Relaxed structures: HfNbN

In HfNbN, a fraction x of the Nb atoms was replaced by Ta. Every composition used one cell of 12 atoms with 4 of these sites, and the atoms and the lattice relaxed.

HfNbN (P4/nmm), relaxed in SG4 (VASP):
{"group": "P4/nmm", "origin": 2, "cell": {"a": 3.253, "c": 7.786}, "sites": [["Hf", "2c", 0.25, 0.25, 0.8566], ["N", "2c", 0.25, 0.25, 0.135], ["Nb", "2c", 0.25, 0.25, 0.4116]]}

HfNbN (P4/nmm), relaxed in r2SCAN+SOC (our DFT code):
{"group": "P4/nmm", "origin": 2, "cell": {"a": 3.285, "c": 7.806}, "sites": [["Hf", "2c", 0.25, 0.25, 0.8508], ["N", "2c", 0.25, 0.25, 0.1308], ["Nb", "2c", 0.25, 0.25, 0.4147]]}

HfNbN (P4/nmm), relaxed in HSE06 (our DFT code):
{"group": "P4/nmm", "origin": 2, "cell": {"a": 3.294, "c": 7.756}, "sites": [["Hf", "2c", 0.25, 0.25, 0.854], ["N", "2c", 0.25, 0.25, 0.1348], ["Nb", "2c", 0.25, 0.25, 0.4144]]}

Hf4TaNb3N4 (I4mm), relaxed in PBEsol (our DFT code):
{"group": "I4mm", "cell": {"a": 4.616, "c": 15.563}, "sites": [["Hf", "2a", 0, 0, 0.3213], ["Hf", "2a", 0, 0, 0.8219], ["Hf", "4b", 0, 0.5, 0.1781], ["N", "2a", 0, 0, 0.1816], ["N", "2a", 0, 0, 0.6826], ["N", "4b", 0, 0.5, 0.3178], ["Nb", "2a", 0, 0, 0.5443], ["Nb", "4b", 0, 0.5, 0.456], ["Ta", "2a", 0, 0, 0.0445]]}

Hf4TaNb3N4 (I4mm), relaxed in SG4 (VASP):
{"group": "I4mm", "cell": {"a": 4.605, "c": 15.575}, "sites": [["Hf", "2a", 0, 0, 0.3211], ["Hf", "2a", 0, 0, 0.8217], ["Hf", "4b", 0, 0.5, 0.1784], ["N", "2a", 0, 0, 0.182], ["N", "2a", 0, 0, 0.6828], ["N", "4b", 0, 0.5, 0.3176], ["Nb", "2a", 0, 0, 0.5447], ["Nb", "4b", 0, 0.5, 0.4555], ["Ta", "2a", 0, 0, 0.0448]]}

Hf4TaNb3N4 (I4mm), relaxed in r2SCAN+SOC (our DFT code):
{"group": "I4mm", "cell": {"a": 4.658, "c": 15.557}, "sites": [["Hf", "2a", 0, 0, 0.3232], ["Hf", "2a", 0, 0, 0.8239], ["Hf", "4b", 0, 0.5, 0.176], ["N", "2a", 0, 0, 0.1828], ["N", "2a", 0, 0, 0.6842], ["N", "4b", 0, 0.5, 0.3163], ["Nb", "2a", 0, 0, 0.5432], ["Nb", "4b", 0, 0.5, 0.4572], ["Ta", "2a", 0, 0, 0.0437]]}

Hf4TaNb3N4 (I4mm), relaxed in HSE06 (our DFT code):
{"group": "I4mm", "cell": {"a": 4.668, "c": 15.479}, "sites": [["Hf", "2a", 0, 0, 0.3223], ["Hf", "2a", 0, 0, 0.8228], ["Hf", "4b", 0, 0.5, 0.1772], ["N", "2a", 0, 0, 0.1816], ["N", "2a", 0, 0, 0.6826], ["N", "4b", 0, 0.5, 0.3178], ["Nb", "2a", 0, 0, 0.5432], ["Nb", "4b", 0, 0.5, 0.4571], ["Ta", "2a", 0, 0, 0.0434]]}

Hf2TaNbN2 (P4mm), relaxed in r2SCAN (our DFT code):
{"group": "P4mm", "cell": {"a": 3.298, "c": 7.769}, "sites": [["Hf", "1a", 0, 0, 0.8539], ["Hf", "1b", 0.5, 0.5, 0.1475], ["N", "1a", 0, 0, 0.1342], ["N", "1b", 0.5, 0.5, 0.8665], ["Nb", "1b", 0.5, 0.5, 0.5859], ["Ta", "1a", 0, 0, 0.412]]}

Hf2TaNbN2 (P4mm), relaxed in PBEsol (our DFT code):
{"group": "P4mm", "cell": {"a": 3.266, "c": 7.778}, "sites": [["Hf", "1a", 0, 0, 0.8573], ["Hf", "1b", 0.5, 0.5, 0.1439], ["N", "1a", 0, 0, 0.1363], ["N", "1b", 0.5, 0.5, 0.8641], ["Nb", "1b", 0.5, 0.5, 0.5882], ["Ta", "1a", 0, 0, 0.4103]]}

Hf2TaNbN2 (P4mm), relaxed in SG4 (VASP):
{"group": "P4mm", "cell": {"a": 3.258, "c": 7.787}, "sites": [["Hf", "1a", 0, 0, 0.8576], ["Hf", "1b", 0.5, 0.5, 0.1433], ["N", "1a", 0, 0, 0.1355], ["N", "1b", 0.5, 0.5, 0.8647], ["Nb", "1b", 0.5, 0.5, 0.5893], ["Ta", "1a", 0, 0, 0.4097]]}

Hf2TaNbN2 (P4mm), relaxed in r2SCAN+SOC (our DFT code):
{"group": "P4mm", "cell": {"a": 3.297, "c": 7.766}, "sites": [["Hf", "1a", 0, 0, 0.8545], ["Hf", "1b", 0.5, 0.5, 0.147], ["N", "1a", 0, 0, 0.1346], ["N", "1b", 0.5, 0.5, 0.8662], ["Nb", "1b", 0.5, 0.5, 0.5862], ["Ta", "1a", 0, 0, 0.4115]]}

Hf2TaNbN2 (P4mm), relaxed in HSE06 (our DFT code):
{"group": "P4mm", "cell": {"a": 3.305, "c": 7.726}, "sites": [["Hf", "1a", 0, 0, 0.8547], ["Hf", "1b", 0.5, 0.5, 0.1456], ["N", "1a", 0, 0, 0.1364], ["N", "1b", 0.5, 0.5, 0.8644], ["Nb", "1b", 0.5, 0.5, 0.5861], ["Ta", "1a", 0, 0, 0.4129]]}

Hf4Ta3NbN4 (I4mm), relaxed in PBEsol (our DFT code):
{"group": "I4mm", "cell": {"a": 4.623, "c": 15.541}, "sites": [["Hf", "2a", 0, 0, 0.1786], ["Hf", "2a", 0, 0, 0.678], ["Hf", "4b", 0, 0.5, 0.3215], ["N", "2a", 0, 0, 0.3187], ["N", "2a", 0, 0, 0.8177], ["N", "4b", 0, 0.5, 0.1817], ["Nb", "2a", 0, 0, 0.9555], ["Ta", "2a", 0, 0, 0.4554], ["Ta", "4b", 0, 0.5, 0.0449]]}

Hf4Ta3NbN4 (I4mm), relaxed in SG4 (VASP):
{"group": "I4mm", "cell": {"a": 4.612, "c": 15.566}, "sites": [["Hf", "2a", 0, 0, 0.1788], ["Hf", "2a", 0, 0, 0.6783], ["Hf", "4b", 0, 0.5, 0.3213], ["N", "2a", 0, 0, 0.3182], ["N", "2a", 0, 0, 0.8174], ["N", "4b", 0, 0.5, 0.1822], ["Nb", "2a", 0, 0, 0.955], ["Ta", "2a", 0, 0, 0.4549], ["Ta", "4b", 0, 0.5, 0.0453]]}

Hf4Ta3NbN4 (I4mm), relaxed in r2SCAN+SOC (our DFT code):
{"group": "I4mm", "cell": {"a": 4.668, "c": 15.502}, "sites": [["Hf", "2a", 0, 0, 0.1772], ["Hf", "2a", 0, 0, 0.6765], ["Hf", "4b", 0, 0.5, 0.3229], ["N", "2a", 0, 0, 0.318], ["N", "2a", 0, 0, 0.8167], ["N", "4b", 0, 0.5, 0.1825], ["Nb", "2a", 0, 0, 0.9564], ["Ta", "2a", 0, 0, 0.4561], ["Ta", "4b", 0, 0.5, 0.0443]]}

Hf4Ta3NbN4 (I4mm), relaxed in HSE06 (our DFT code):
{"group": "I4mm", "cell": {"a": 4.681, "c": 15.433}, "sites": [["Hf", "2a", 0, 0, 0.1776], ["Hf", "2a", 0, 0, 0.6771], ["Hf", "4b", 0, 0.5, 0.3226], ["N", "2a", 0, 0, 0.3186], ["N", "2a", 0, 0, 0.8176], ["N", "4b", 0, 0.5, 0.1817], ["Nb", "2a", 0, 0, 0.9564], ["Ta", "2a", 0, 0, 0.4564], ["Ta", "4b", 0, 0.5, 0.0438]]}

HfTaN (P4/nmm), relaxed in PBEsol (our DFT code):
{"group": "P4/nmm", "origin": 2, "cell": {"a": 3.272, "c": 7.761}, "sites": [["Hf", "2c", 0.25, 0.25, 0.1432], ["N", "2c", 0.25, 0.25, 0.8632], ["Ta", "2c", 0.25, 0.25, 0.5898]]}

HfTaN (P4/nmm), relaxed in SG4 (VASP):
{"group": "P4/nmm", "origin": 2, "cell": {"a": 3.264, "c": 7.777}, "sites": [["Hf", "2c", 0.25, 0.25, 0.8574], ["N", "2c", 0.25, 0.25, 0.1358], ["Ta", "2c", 0.25, 0.25, 0.4093]]}

HfTaN (P4/nmm), relaxed in r2SCAN+SOC (our DFT code):
{"group": "P4/nmm", "origin": 2, "cell": {"a": 3.304, "c": 7.736}, "sites": [["Hf", "2c", 0.25, 0.25, 0.146], ["N", "2c", 0.25, 0.25, 0.8646], ["Ta", "2c", 0.25, 0.25, 0.5887]]}

HfTaN (P4/nmm), relaxed in HSE06 (our DFT code):
{"group": "P4/nmm", "origin": 2, "cell": {"a": 3.314, "c": 7.706}, "sites": [["Hf", "2c", 0.25, 0.25, 0.1454], ["N", "2c", 0.25, 0.25, 0.8633], ["Ta", "2c", 0.25, 0.25, 0.588]]}
